Relaxed structures: CsPSSe2

In CsPSSe2, every Cs atom was replaced by Na, K, Rb or Tl. Each began in the structure of CsPSSe2, and the atoms and the lattice relaxed within its symmetry.

CsPSSe2 (Immm), relaxed in LDA (GPAW):
{"group": "Immm", "cell": {"a": 7.078, "b": 8.62, "c": 9.423}, "sites": [["Cs", "4g", 0, 0.2673, 0], ["P", "4i", 0, 0, 0.3426], ["S", "4h", 0, 0.1809, 0.5], ["Se", "8m", 0.2415, 0.5, 0.2737]]}

CsPSSe2 (Immm), relaxed in TM (VASP):
{"group": "Immm", "cell": {"a": 7.317, "b": 8.923, "c": 9.593}, "sites": [["Cs", "4g", 0, 0.2664, 0], ["P", "4i", 0, 0, 0.3454], ["S", "4h", 0, 0.1746, 0.5], ["Se", "8m", 0.2494, 0.5, 0.269]]}

CsPSSe2 (Immm), relaxed in B3PW91 (VASP):
{"group": "Immm", "cell": {"a": 7.585, "b": 9.789, "c": 9.971}, "sites": [["Cs", "4g", 0, 0.2574, 0], ["P", "4i", 0, 0, 0.3507], ["S", "4h", 0, 0.1572, 0.5], ["Se", "8m", 0.2404, 0, 0.2403]]}

NaPSSe2 (Immm), unstable to distortion according to a learned potential, relaxed in PBEsol (our DFT code):
{"group": "Immm", "cell": {"a": 7.12, "b": 7.998, "c": 9.074}, "sites": [["Na", "4g", 0, 0.2251, 0], ["P", "4i", 0, 0, 0.3387], ["S", "4h", 0, 0.1957, 0.5], ["Se", "8m", 0.2461, 0.5, 0.2869]]}

NaPSSe2 (Immm), unstable to distortion according to a learned potential, relaxed in r2SCAN (our DFT code):
{"group": "Immm", "cell": {"a": 7.266, "b": 8.259, "c": 9.178}, "sites": [["Na", "4g", 0, 0.2163, 0], ["P", "4i", 0, 0, 0.3395], ["S", "4h", 0, 0.1881, 0.5], ["Se", "8m", 0.2475, 0, 0.2153]]}

NaPSSe2 (Immm), unstable to distortion according to a learned potential, relaxed in r2SCAN+SOC (our DFT code):
{"group": "Immm", "cell": {"a": 7.268, "b": 8.259, "c": 9.179}, "sites": [["Na", "4g", 0, 0.2163, 0], ["P", "4i", 0, 0, 0.3395], ["S", "4h", 0, 0.1882, 0.5], ["Se", "8m", 0.2475, 0, 0.2153]]}

KPSSe2 (Immm), unstable to distortion according to a learned potential, relaxed in PBEsol (our DFT code):
{"group": "Immm", "cell": {"a": 7.091, "b": 8.397, "c": 9.268}, "sites": [["K", "4g", 0, 0.2573, 0], ["P", "4i", 0, 0, 0.3412], ["S", "4h", 0, 0.1867, 0.5], ["Se", "8m", 0.2418, 0.5, 0.2775]]}

KPSSe2 (Immm), unstable to distortion according to a learned potential, relaxed in r2SCAN (our DFT code):
{"group": "Immm", "cell": {"a": 7.22, "b": 8.607, "c": 9.393}, "sites": [["K", "4g", 0, 0.2563, 0], ["P", "4i", 0, 0, 0.3426], ["S", "4h", 0, 0.1812, 0.5], ["Se", "8m", 0.2475, 0.5, 0.2743]]}

KPSSe2 (Immm), unstable to distortion according to a learned potential, relaxed in r2SCAN+SOC (our DFT code):
{"group": "Immm", "cell": {"a": 7.222, "b": 8.607, "c": 9.395}, "sites": [["K", "4g", 0, 0.2564, 0], ["P", "4i", 0, 0, 0.3426], ["S", "4h", 0, 0.1812, 0.5], ["Se", "8m", 0.2475, 0.5, 0.2744]]}

KPSSe2 (Immm), unstable to distortion according to a learned potential, relaxed in TM (VASP):
{"group": "Immm", "cell": {"a": 7.127, "b": 8.281, "c": 9.233}, "sites": [["K", "4g", 0, 0.2605, 0], ["P", "4i", 0, 0, 0.3418], ["S", "4h", 0, 0.189, 0.5], ["Se", "8m", 0.2431, 0.5, 0.2769]]}

RbPSSe2 (Immm), relaxed in PBEsol (our DFT code):
{"group": "Immm", "cell": {"a": 7.147, "b": 8.674, "c": 9.41}, "sites": [["P", "4i", 0, 0, 0.3428], ["Rb", "4g", 0, 0.2611, 0], ["S", "4h", 0, 0.1804, 0.5], ["Se", "8m", 0.2434, 0.5, 0.2737]]}

RbPSSe2 (Immm), relaxed in r2SCAN (our DFT code):
{"group": "Immm", "cell": {"a": 7.291, "b": 8.888, "c": 9.55}, "sites": [["P", "4i", 0, 0, 0.3444], ["Rb", "4g", 0, 0.2606, 0], ["S", "4h", 0, 0.1752, 0.5], ["Se", "8m", 0.2495, 0.5, 0.2703]]}

RbPSSe2 (Immm), relaxed in r2SCAN+SOC (our DFT code):
{"group": "Immm", "cell": {"a": 7.291, "b": 8.889, "c": 9.551}, "sites": [["P", "4i", 0, 0, 0.3444], ["Rb", "4g", 0, 0.2606, 0], ["S", "4h", 0, 0.1752, 0.5], ["Se", "8m", 0.2495, 0.5, 0.2703]]}

RbPSSe2 (Immm), relaxed in TM (VASP):
{"group": "Immm", "cell": {"a": 7.188, "b": 8.52, "c": 9.371}, "sites": [["P", "4i", 0, 0, 0.3431], ["Rb", "4g", 0, 0.2646, 0], ["S", "4h", 0, 0.1834, 0.5], ["Se", "8m", 0.245, 0.5, 0.2739]]}

TlPSSe2 (Immm), relaxed in PBEsol (our DFT code):
{"group": "Immm", "cell": {"a": 7.05, "b": 7.887, "c": 9.138}, "sites": [["P", "4i", 0, 0, 0.3388], ["S", "4h", 0, 0.198, 0.5], ["Se", "8m", 0.243, 0.5, 0.2865], ["Tl", "4g", 0, 0.2615, 0]]}

TlPSSe2 (Immm), relaxed in r2SCAN (our DFT code):
{"group": "Immm", "cell": {"a": 7.244, "b": 8.256, "c": 9.288}, "sites": [["P", "4i", 0, 0, 0.3406], ["S", "4h", 0, 0.1881, 0.5], ["Se", "8m", 0.2494, 0, 0.2185], ["Tl", "4g", 0, 0.2571, 0]]}

TlPSSe2 (Immm), relaxed in LDA (GPAW) (doubtful: it relaxed to a cell whose proportions differ from the given one's by over 8%):
{"group": "Immm", "cell": {"a": 6.921, "b": 7.618, "c": 9.031}, "sites": [["P", "4i", 0, 0, 0.3375], ["S", "4h", 0, 0.2047, 0.5], ["Se", "8m", 0.2394, 0.5, 0.2896], ["Tl", "4g", 0, 0.265, 0]]}

TlPSSe2 (Immm), relaxed in r2SCAN+SOC (our DFT code):
{"group": "Immm", "cell": {"a": 7.254, "b": 8.221, "c": 9.277}, "sites": [["P", "4i", 0, 0, 0.3405], ["S", "4h", 0, 0.1888, 0.5], ["Se", "8m", 0.2489, 0, 0.2176], ["Tl", "4g", 0, 0.2553, 0]]}

TlPSSe2 (Immm), relaxed in TM (VASP):
{"group": "Immm", "cell": {"a": 7.109, "b": 7.905, "c": 9.156}, "sites": [["P", "4i", 0, 0, 0.3397], ["S", "4h", 0, 0.1968, 0.5], ["Se", "8m", 0.2449, 0.5, 0.2845], ["Tl", "4g", 0, 0.2649, 0]]}

TlPSSe2 (Immm), relaxed in B3PW91 (VASP):
{"group": "Immm", "cell": {"a": 7.391, "b": 8.579, "c": 9.351}, "sites": [["P", "4i", 0, 0, 0.3424], ["S", "4h", 0, 0.1795, 0.5], ["Se", "8m", 0.2441, 0, 0.2204], ["Tl", "4g", 0, 0.2458, 0]]}

TlPSSe2 (Immm), held on the lattice of CsPSSe2, relaxed in HSE06 (our DFT code):
{"group": "Immm", "cell": {"a": 7.534, "b": 9.634, "c": 9.892}, "sites": [["P", "4i", 0, 0, 0.3481], ["S", "4h", 0, 0.1584, 0.5], ["Se", "8m", 0.237, 0, 0.2295], ["Tl", "4g", 0, 0.2009, 0]]}

TlPSSe2 (Immm), held on the lattice of CsPSSe2, relaxed in PBEsol (our DFT code):
{"group": "Immm", "cell": {"a": 7.257, "b": 9.106, "c": 9.634}, "sites": [["P", "4i", 0, 0, 0.344], ["S", "4h", 0, 0.1698, 0.5], ["Se", "8m", 0.2478, 0, 0.2226], ["Tl", "4g", 0, 0.2112, 0]]}

TlPSSe2 (Immm), held on the lattice of CsPSSe2, relaxed in r2SCAN (our DFT code):
{"group": "Immm", "cell": {"a": 7.437, "b": 9.351, "c": 9.796}, "sites": [["P", "4i", 0, 0, 0.3461], ["S", "4h", 0, 0.1649, 0.5], ["Se", "8m", 0.2418, 0, 0.2279], ["Tl", "4g", 0, 0.2134, 0]]}

TlPSSe2 (Immm), held on the lattice of CsPSSe2, relaxed in r2SCAN+SOC (our DFT code):
{"group": "Immm", "cell": {"a": 7.437, "b": 9.35, "c": 9.796}, "sites": [["P", "4i", 0, 0, 0.346], ["S", "4h", 0, 0.1647, 0.5], ["Se", "8m", 0.2414, 0, 0.227], ["Tl", "4g", 0, 0.2087, 0]]}

TlPSSe2 (Immm), held on the lattice of CsPSSe2, relaxed in TM (VASP):
{"group": "Immm", "cell": {"a": 7.316, "b": 8.923, "c": 9.592}, "sites": [["P", "4i", 0, 0, 0.3446], ["S", "4h", 0, 0.1737, 0.5], ["Se", "8m", 0.2478, 0, 0.2252], ["Tl", "4g", 0, 0.2314, 0]]}
